Relaxed crystal structures

Mn6AlGe (Cmmm), relaxed in r2SCAN:
{"group": "Cmmm", "cell": {"a": 5.38, "b": 7.24, "c": 5.375}, "sites": [["Mn", "2b", 0.5, 0, 0], ["Mn", "2d", 0, 0, 0.5], ["Mn", "8m", 0.25, 0.25, 0.2503], ["Al", "2a", 0, 0, 0], ["Ge", "2c", 0.5, 0, 0.5]]}
